Relaxed surfaces of SiGe3O8 (Immm)

Miller indices refer to the conventional cell with roughly a = 6.1 Å, b = 6.2 Å, c = 5.6 Å. A slab's termination, or an adsorbate's site, needn't be the most stable one. Unless it was free, the lattice is the bulk crystal's, which may come from another functional.

A (010) slab (12 Ge, 32 O and 4 Si atoms), relaxed in r2SCAN:
48
Lattice="5.6418 0 0 0 6.15 0 0 0 25.4916" pbc="T T F"
O 1.313 0 6.874
O 4.328 0 6.874
Ge 2.821 0 7.831
Si 0 0 7.935
O 2.821 1.925 7.934
O 2.821 4.225 7.934
O 0 1.899 8.022
O 0 4.251 8.022
Ge 1.411 3.075 8.285
Ge 4.231 3.075 8.285
O 1.363 0 9.228
O 4.279 0 9.228
O 1.486 3.075 10.084
O 4.156 3.075 10.084
Ge 1.412 0 11.075
Ge 4.23 0 11.075
O 0 1.22 11.177
O 2.821 1.237 11.204
O 0 4.93 11.177
O 2.821 4.913 11.204
Ge 0 3.075 11.321
Si 2.821 3.075 11.29
O 1.483 3.075 12.425
O 4.159 3.075 12.425
O 1.338 0 13.066
O 4.304 0 13.066
Si 0 0 14.202
Ge 2.821 0 14.171
O 0 1.838 14.288
O 2.821 1.855 14.315
O 0 4.312 14.288
O 2.821 4.295 14.315
Ge 1.409 3.075 14.416
Ge 4.233 3.075 14.416
O 1.335 0 15.408
O 4.306 0 15.408
O 1.458 3.075 16.263
O 4.184 3.075 16.263
Ge 1.41 0 17.206
Ge 4.232 0 17.206
O 2.821 1.176 17.47
O 2.821 4.974 17.47
O 0 1.15 17.558
Si 2.821 3.075 17.556
O 0 5 17.558
Ge 0 3.075 17.661
O 1.508 3.075 18.617
O 4.134 3.075 18.617

A (110) slab (9 Ge, 24 O and 3 Si atoms), relaxed in r2SCAN with the first 12 atoms held:
36
Lattice="5.189 0 0 -2.122 4.7353 0 0 0 26.483" pbc="T T F"
O 1.404 0.693 11.305
O 3.009 3.171 11.305
Si 5.167 0.014 12.131
Ge 1.511 2.382 12.131
O 0.014 1.593 12.956
O 1.619 4.071 12.956
O -1.049 4.041 13.439
O 2.617 1.666 13.453
Ge 2.567 0.019 14.308
Ge 4.1 2.385 14.308
O 4.05 0.738 15.164
O 0.406 3.098 15.178
O 1.309 0.954 6.862
O 2.732 3.151 6.862
Ge -2.05 4.689 7.725
Si 1.595 2.328 7.838
O -0.02 1.767 8.535
O 1.446 4.031 8.535
O 2.568 1.698 9.115
O -1.082 4.062 9.129
Ge 2.578 0.005 9.949
Ge 4.117 2.381 9.949
O 4.065 0.728 10.819
O 0.409 3.096 10.802
O 1.462 0.806 15.67
O 2.929 3.071 15.67
Ge 5.155 0.022 16.489
Si 1.507 2.385 16.498
O 0.034 1.747 17.283
O 1.486 3.99 17.283
O 2.505 1.738 17.822
O -1.182 4.127 17.923
Ge -1.027 2.353 18.657
Ge 0.5 4.71 18.657
O 3.83 0.88 19.623
O 0.168 3.252 19.659

A (100) slab (12 Ge, 32 O and 4 Si atoms), relaxed in r2SCAN:
48
Lattice="5.6418 0 0 0 6.1686 0 0 0 25.5801" pbc="T T F"
O 0 0 6.897
O 2.821 0 6.851
Ge 1.426 0 7.953
Ge 4.216 0 7.953
O 1.487 1.966 8.058
O 4.155 1.966 8.058
O 1.487 4.203 8.058
O 4.155 4.203 8.058
Ge 0 3.084 8.307
Si 2.821 3.084 8.371
O 2.821 0 9.309
O 0 0 9.358
O 0 3.084 10.093
O 2.821 3.084 10.063
Si 0 0 11.103
Ge 2.821 0 11.136
O 1.346 1.179 11.227
O 4.296 1.179 11.227
O 1.346 4.99 11.227
O 4.296 4.99 11.227
Ge 1.405 3.084 11.346
Ge 4.237 3.084 11.346
O 0 3.084 12.523
O 2.821 3.084 12.515
O 0 0 13.065
O 2.821 0 13.057
Ge 1.416 0 14.234
Ge 4.226 0 14.234
O 1.475 1.905 14.353
O 4.167 1.905 14.353
Ge 0 3.084 14.444
O 1.475 4.263 14.353
O 4.167 4.263 14.353
Si 2.821 3.084 14.477
O 0 0 15.517
O 2.821 0 15.487
O 2.821 3.084 16.222
O 0 3.084 16.271
Si 0 0 17.209
Ge 2.821 0 17.273
O 1.334 1.118 17.522
O 4.308 1.118 17.522
O 1.334 5.05 17.522
O 4.308 5.05 17.522
Ge 1.395 3.084 17.627
Ge 4.246 3.084 17.627
O 0 3.084 18.729
O 2.821 3.084 18.683

A (130) slab (18 Ge, 48 O and 6 Si atoms), relaxed in r2SCAN with the first 32 atoms held:
72
Lattice="5.6418 0 0 -2.8209 9.7269 0 0 0 26.1237" pbc="T T F"
O 1.476 0.353 10.85
O 4.165 0.353 10.85
Ge -1.412 6.793 10.984
Ge 1.412 6.793 10.984
O 1.344 3.506 11.118
O 4.297 3.506 11.118
O 2.821 7.939 11.367
O 0 7.957 11.373
Si 0 9.709 11.959
Ge 2.821 9.709 11.959
O 2.821 1.734 12.545
O 0 1.752 12.551
O -1.476 6.186 12.8
O 1.476 6.186 12.8
Ge 1.409 2.899 12.934
Ge 4.233 2.899 12.934
O -1.344 9.338 13.068
O 1.344 9.338 13.068
O 0 4.045 13.317
O 2.821 4.063 13.323
Ge 0 5.815 13.909
Si 2.821 5.815 13.909
O 0 7.585 14.501
O 2.821 7.567 14.495
O 1.344 2.291 14.75
O 4.297 2.291 14.75
Ge -1.409 8.731 14.884
Ge 1.409 8.731 14.884
O -1.476 5.444 15.018
O 1.476 5.444 15.018
O 0 0.169 15.274
O 2.821 0.151 15.268
O -1.509 7.786 6.922
O 1.509 7.786 6.922
Ge 0 7.782 7.924
Si 2.821 7.838 8.017
O 0 9.615 8.402
O 2.821 9.549 8.467
O 1.316 4.27 8.909
O 4.326 4.27 8.909
Ge 1.414 0.924 9.132
Ge 4.227 0.924 9.132
O 0 2.052 9.223
O 2.821 2.086 9.168
O -1.466 7.398 9.177
O 1.466 7.398 9.177
Ge 2.821 3.984 9.87
Si 0 4.022 9.962
O 0 5.667 10.638
O 2.821 5.681 10.628
Si 0 1.878 15.847
Ge 2.821 1.884 15.858
O 0 3.619 16.491
O 2.821 3.633 16.579
Ge -1.407 4.868 16.743
Ge 1.407 4.868 16.743
O -1.362 8.124 16.679
O 1.362 8.124 16.679
O 1.334 1.541 16.954
O 4.308 1.541 16.954
O 0 5.828 17.342
O 2.821 5.805 17.415
Ge 2.821 7.775 18.031
Si 0 7.874 17.969
O 0 9.571 18.47
O 2.821 9.567 18.636
Ge 1.398 1.109 18.767
Ge 4.243 1.109 18.767
O -1.313 7.397 18.916
O 1.313 7.397 18.916
O 0 2.103 19.349
O 2.821 2.057 19.346
